Relaxed structures: Fm-3m Cu(111) on Pm-3m Mg3NF3(100)

10 cells of Cu(111) on 3 of Mg3NF3(100), with [1-21] along [010]; the film is strained by −0.6% and −4.3% in the plane and +1.6% along its normal. The learned potential PET-MAD placed the film on the substrate, for up to three pairs of terminations. DFT then relaxed up to 6 Å on each side of the interface, with the rest of the substrate held and the rest of the film rigid, and the same atoms of each slab alone.

The interface (Cu60F45Mg45N15), relaxed in r2SCAN+rVV10:
165
Lattice="4.1812 0 0 0 12.5437 0 0 0 44.8" pbc="T T F"
F 4.176 2.088 6.519
F 2.084 4.179 6.518
F 4.176 6.27 6.519
F 2.084 8.361 6.518
F 4.176 10.451 6.519
F 2.084 12.542 6.518
Mg 2.087 2.087 6.588
Mg 2.087 6.268 6.588
Mg 2.087 10.449 6.588
N 2.087 2.088 8.641
Mg 4.178 2.087 8.616
Mg 2.085 4.179 8.614
N 2.087 6.269 8.641
Mg 4.178 6.269 8.616
Mg 2.085 8.36 8.614
Mg 4.178 10.45 8.616
N 2.087 10.451 8.641
Mg 2.085 12.541 8.614
F 4.178 4.179 8.653
F 4.178 8.36 8.653
F 4.178 12.542 8.653
F 2.087 -0.001 10.733
Mg 2.089 2.089 10.732
F 4.179 2.089 10.733
F 2.087 4.18 10.733
Mg 2.089 6.271 10.732
F 4.179 6.271 10.733
F 2.087 8.361 10.733
Mg 2.089 10.452 10.732
F 4.179 10.452 10.733
F 0 0 12.828
Mg 2.091 0 12.828
Mg 0 2.091 12.828
N 2.091 2.091 12.828
F 0 4.181 12.828
Mg 2.091 4.181 12.828
Mg 0 6.272 12.828
N 2.091 6.272 12.828
F 0 8.362 12.828
Mg 2.091 8.362 12.828
Mg 0 10.453 12.828
N 2.091 10.453 12.828
F 2.091 0 14.919
F 0 2.091 14.919
Mg 2.091 2.091 14.919
F 2.091 4.181 14.919
F 0 6.272 14.919
Mg 2.091 6.272 14.919
F 2.091 8.362 14.919
F 0 10.453 14.919
Mg 2.091 10.453 14.919
F 0 0 17.01
Mg 2.091 0 17.01
Mg 0 2.091 17.01
N 2.091 2.091 17.01
F 0 4.181 17.01
Mg 2.091 4.181 17.01
Mg 0 6.272 17.01
N 2.091 6.272 17.01
F 0 8.362 17.01
Mg 2.091 8.362 17.01
Mg 0 10.453 17.01
N 2.091 10.453 17.01
F 2.091 0 19.1
F 0 2.091 19.1
Mg 2.091 2.091 19.1
F 2.091 4.181 19.1
F 0 6.272 19.1
Mg 2.091 6.272 19.1
F 2.091 8.362 19.1
F 0 10.453 19.1
Mg 2.091 10.453 19.1
N 2.087 2.084 21.196
Mg 4.178 2.088 21.201
Mg 2.087 4.181 21.188
F 4.178 4.181 21.188
N 2.087 6.278 21.196
Mg 4.178 6.274 21.201
Mg 2.088 8.367 21.2
F 4.179 8.367 21.2
N 2.089 10.453 21.209
Mg 4.179 10.453 21.213
Mg 2.088 12.539 21.2
F 4.179 12.539 21.201
F 2.084 4.181 23.244
F 2.087 0 23.323
Mg 2.084 2.058 23.283
F 4.174 2.069 23.299
Mg 2.084 6.304 23.283
F 4.174 6.293 23.299
F 2.087 8.362 23.323
Mg 2.088 10.453 23.31
F 4.179 10.454 23.321
F 4.174 4.181 25.121
Mg 2.084 4.181 25.248
F 4.176 0.016 25.27
F 4.176 8.346 25.27
N 2.08 2.126 25.407
N 2.08 6.236 25.407
N 2.087 10.453 25.415
Mg 2.084 0.019 25.475
Mg 4.171 2.114 25.459
Mg 4.171 6.249 25.459
Mg 2.084 8.344 25.475
Mg 4.178 10.453 25.458
Cu 2.048 2.731 27.458
Cu 2.048 5.631 27.457
Cu 2.11 10.453 27.479
Cu 4.028 4.181 28.004
Cu 2.118 0.364 28.183
Cu 4.176 1.67 28.209
Cu 4.176 6.692 28.209
Cu 2.118 7.998 28.183
Cu 0.023 9.22 28.151
Cu 0.023 11.686 28.151
Cu 1.659 4.182 29.596
Cu 1.605 1.733 30.114
Cu 1.605 6.63 30.114
Cu 1.562 9.23 30.144
Cu 1.562 11.676 30.145
Cu 3.66 0.423 30.211
Cu 3.685 2.966 30.173
Cu 3.685 5.397 30.173
Cu 3.661 7.94 30.211
Cu 3.628 10.453 30.179
Cu 0.991 0.434 32.206
Cu 3.074 1.691 32.237
Cu 0.992 2.954 32.166
Cu 3.062 4.182 32.218
Cu 0.992 5.409 32.167
Cu 3.074 6.672 32.237
Cu 0.991 7.929 32.206
Cu 3.067 9.195 32.243
Cu 0.976 10.453 32.229
Cu 3.067 11.712 32.242
Cu 2.414 0.418 34.306
Cu 0.323 1.672 34.306
Cu 2.414 2.927 34.306
Cu 0.323 4.181 34.306
Cu 2.414 5.436 34.306
Cu 0.323 6.69 34.306
Cu 2.414 7.944 34.306
Cu 0.323 9.199 34.306
Cu 2.414 10.453 34.306
Cu 0.323 11.707 34.306
Cu 3.835 0.413 36.363
Cu 1.744 1.667 36.363
Cu 3.835 2.922 36.363
Cu 1.744 4.176 36.363
Cu 3.835 5.43 36.363
Cu 1.744 6.685 36.363
Cu 3.835 7.939 36.363
Cu 1.744 9.194 36.363
Cu 3.835 10.448 36.363
Cu 1.744 11.702 36.363
Cu 1.078 0.412 38.424
Cu 3.169 1.667 38.424
Cu 1.078 2.921 38.424
Cu 3.169 4.176 38.424
Cu 1.078 5.43 38.424
Cu 3.169 6.684 38.424
Cu 1.078 7.939 38.424
Cu 3.169 9.193 38.424
Cu 1.078 10.447 38.424
Cu 3.169 11.702 38.424

The strained slab of Fm-3m Cu(111) alone (Cu60), relaxed in r2SCAN+rVV10:
60
Lattice="4.1812 0 0 0 12.5437 0 0 0 24" pbc="T T F"
Cu 2.161 0.417 6.779
Cu 0.07 1.671 6.779
Cu 2.161 2.925 6.779
Cu 0.07 4.18 6.779
Cu 2.161 5.434 6.779
Cu 0.07 6.689 6.779
Cu 2.161 7.943 6.779
Cu 0.07 9.197 6.779
Cu 2.161 10.452 6.779
Cu 0.07 11.706 6.779
Cu 3.616 0.417 8.856
Cu 1.525 1.671 8.856
Cu 3.616 2.925 8.856
Cu 1.525 4.18 8.856
Cu 3.616 5.434 8.856
Cu 1.525 6.688 8.856
Cu 3.616 7.943 8.856
Cu 1.525 9.197 8.856
Cu 3.616 10.451 8.856
Cu 1.525 11.706 8.856
Cu 0.908 0.417 10.94
Cu 2.998 1.671 10.94
Cu 0.908 2.925 10.94
Cu 2.998 4.18 10.94
Cu 0.908 5.434 10.94
Cu 2.998 6.688 10.94
Cu 0.908 7.943 10.94
Cu 2.998 9.197 10.94
Cu 0.908 10.451 10.94
Cu 2.998 11.706 10.94
Cu 2.342 0.416 13.034
Cu 0.251 1.671 13.034
Cu 2.342 2.925 13.034
Cu 0.251 4.18 13.034
Cu 2.342 5.434 13.034
Cu 0.251 6.688 13.034
Cu 2.342 7.943 13.034
Cu 0.251 9.197 13.034
Cu 2.342 10.451 13.034
Cu 0.251 11.706 13.034
Cu 3.762 0.411 15.091
Cu 1.672 1.666 15.091
Cu 3.762 2.92 15.091
Cu 1.672 4.174 15.091
Cu 3.762 5.429 15.091
Cu 1.672 6.683 15.091
Cu 3.762 7.937 15.091
Cu 1.672 9.192 15.091
Cu 3.762 10.446 15.091
Cu 1.672 11.701 15.091
Cu 1.006 0.411 17.152
Cu 3.096 1.665 17.152
Cu 1.006 2.92 17.152
Cu 3.096 4.174 17.152
Cu 1.006 5.428 17.152
Cu 3.096 6.683 17.152
Cu 1.006 7.937 17.152
Cu 3.096 9.191 17.152
Cu 1.006 10.446 17.152
Cu 3.096 11.7 17.152

The interface (Cu60F45Mg45N15), relaxed in r2SCAN+rVV10:
165
Lattice="4.1812 0 0 0 12.5437 0 0 0 46.08" pbc="T T F"
F 4.177 4.178 7.02
F 4.177 8.36 7.02
F 4.177 12.541 7.02
Mg 4.176 2.087 7.23
Mg 2.086 4.178 7.231
Mg 4.176 6.269 7.23
Mg 2.086 8.359 7.231
Mg 4.176 10.45 7.23
Mg 2.086 12.54 7.231
N 2.085 2.088 7.269
N 2.085 6.269 7.269
N 2.085 10.45 7.269
Mg 2.087 2.088 9.361
F 4.178 2.087 9.367
F 2.086 4.179 9.368
Mg 2.087 6.269 9.361
F 4.178 6.269 9.367
F 2.086 8.36 9.368
F 4.178 10.45 9.367
Mg 2.087 10.45 9.361
F 2.086 12.541 9.368
F 0 0 11.474
N 2.09 2.09 11.47
Mg 4.18 2.089 11.463
F 0 4.181 11.474
Mg 2.091 4.18 11.461
N 2.09 6.271 11.47
Mg 4.18 6.27 11.463
F 0 8.362 11.474
Mg 2.091 8.361 11.461
N 2.09 10.452 11.47
Mg 4.18 10.451 11.463
Mg 2.091 12.542 11.461
F 2.091 0 13.565
F 0 2.091 13.565
Mg 2.091 2.091 13.565
F 2.091 4.181 13.565
F 0 6.272 13.565
Mg 2.091 6.272 13.565
F 2.091 8.362 13.565
F 0 10.453 13.565
Mg 2.091 10.453 13.565
F 0 0 15.655
Mg 2.091 0 15.655
Mg 0 2.091 15.655
N 2.091 2.091 15.655
F 0 4.181 15.655
Mg 2.091 4.181 15.655
Mg 0 6.272 15.655
N 2.091 6.272 15.655
F 0 8.362 15.655
Mg 2.091 8.362 15.655
Mg 0 10.453 15.655
N 2.091 10.453 15.655
F 2.091 0 17.746
F 0 2.091 17.746
Mg 2.091 2.091 17.746
F 2.091 4.181 17.746
F 0 6.272 17.746
Mg 2.091 6.272 17.746
F 2.091 8.362 17.746
F 0 10.453 17.746
Mg 2.091 10.453 17.746
F 0 0 19.836
Mg 2.091 0 19.836
Mg 0 2.091 19.836
N 2.091 2.091 19.836
F 0 4.181 19.836
Mg 2.091 4.181 19.836
Mg 0 6.272 19.836
N 2.091 6.272 19.836
F 0 8.362 19.836
Mg 2.091 8.362 19.836
Mg 0 10.453 19.836
N 2.091 10.453 19.836
F 2.09 0 21.933
Mg 2.09 2.092 21.932
F 4.18 2.091 21.934
F 2.09 4.183 21.935
Mg 2.09 6.272 21.934
F 4.18 6.272 21.936
F 2.09 8.361 21.935
Mg 2.09 10.452 21.932
F 4.18 10.453 21.934
Mg 2.089 0 24.035
F 4.18 0 24.011
N 2.089 2.092 24.026
Mg 4.18 2.093 24.037
Mg 2.089 4.182 24.042
F 4.179 4.181 24.014
N 2.089 6.272 24.032
Mg 4.18 6.272 24.042
Mg 2.089 8.363 24.042
F 4.179 8.363 24.014
N 2.089 10.452 24.025
Mg 4.18 10.452 24.036
F 2.088 -0.001 26.107
Mg 2.088 2.084 26.095
F 4.179 2.11 26.139
F 2.087 4.171 26.142
Mg 2.089 6.273 26.105
F 4.179 6.27 26.123
F 2.087 8.374 26.138
F 4.178 10.437 26.141
Mg 2.088 10.46 26.094
Cu 4.156 2.532 28.696
Cu 2.062 3.806 28.729
Cu 2.062 8.808 28.738
Cu 4.156 10.08 28.694
Cu 4.159 0.036 28.783
Cu 4.159 5.067 28.753
Cu 4.159 7.547 28.757
Cu 2.064 11.329 28.848
Cu 2.065 1.286 28.856
Cu 2.067 6.307 28.904
Cu 1.424 2.557 30.844
Cu 3.522 3.796 30.806
Cu 3.523 8.819 30.809
Cu 1.424 10.059 30.843
Cu 3.535 11.321 30.849
Cu 1.434 0.035 30.894
Cu 3.536 1.293 30.852
Cu 1.429 5.037 30.874
Cu 3.54 6.307 30.874
Cu 1.429 7.577 30.877
Cu 2.921 0.035 32.936
Cu 0.826 1.296 32.942
Cu 2.914 2.548 32.918
Cu 0.82 3.795 32.938
Cu 2.918 5.048 32.928
Cu 0.829 6.307 32.945
Cu 2.918 7.567 32.929
Cu 0.82 8.82 32.939
Cu 2.914 10.068 32.918
Cu 0.826 11.319 32.942
Cu 0.171 0.035 35.028
Cu 2.261 1.29 35.028
Cu 0.171 2.544 35.028
Cu 2.261 3.799 35.028
Cu 0.171 5.053 35.028
Cu 2.261 6.307 35.028
Cu 0.171 7.562 35.028
Cu 2.261 8.816 35.028
Cu 0.171 10.07 35.028
Cu 2.261 11.325 35.028
Cu 1.591 0.03 37.085
Cu 3.682 1.285 37.085
Cu 1.591 2.539 37.085
Cu 3.682 3.793 37.085
Cu 1.591 5.048 37.085
Cu 3.682 6.302 37.085
Cu 1.591 7.556 37.085
Cu 3.682 8.811 37.085
Cu 1.591 10.065 37.085
Cu 3.682 11.319 37.085
Cu 3.016 0.03 39.146
Cu 0.925 1.284 39.146
Cu 3.016 2.539 39.146
Cu 0.925 3.793 39.146
Cu 3.016 5.047 39.146
Cu 0.925 6.302 39.146
Cu 3.016 7.556 39.146
Cu 0.925 8.81 39.146
Cu 3.016 10.065 39.146
Cu 0.925 11.319 39.146
